Relaxed structures from a DFT study of a free-standing 1.48 nm thick (110) film of RuAl (Pm-3m); 7 atomic layers

They can include metastable forms, forms that only their symmetry keeps from distorting, and reference structures, such as a clean host or a free molecule. Many lattices were held, and may come from another functional.

A film (7 Al and 7 Ru atoms), relaxed in PBEsol:
14
Lattice="2.983 0 0 0 4.2186 0 0 0 27.7" pbc="T T F"
Ru 0 0 7.57
Al 1.492 2.109 7.559
Al 1.492 0 9.647
Ru 0 2.109 9.658
Ru 0 0 11.741
Al 1.492 2.109 11.747
Al 1.492 0 13.85
Ru 0 2.109 13.85
Ru 0 0 15.959
Al 1.492 2.109 15.953
Ru 0 2.109 18.042
Al 1.492 0 18.053
Ru 0 0 20.13
Al 1.492 2.109 20.141

A film (7 Al and 7 Ru atoms, net moment 0.5 μB), relaxed in r2SCAN:
14
Lattice="2.983 0 0 0 4.2186 0 0 0 27.7" pbc="T T F"
Ru 0 0 7.529
Al 1.492 2.109 7.562
Al 1.492 0 9.629
Ru 0 2.109 9.646
Ru 0 0 11.736
Al 1.492 2.109 11.74
Al 1.492 0 13.85
Ru 0 2.109 13.85
Ru 0 0 15.964
Al 1.492 2.109 15.96
Al 1.492 0 18.071
Ru 0 2.109 18.054
Al 1.492 2.109 20.138
Ru 0 0 20.171
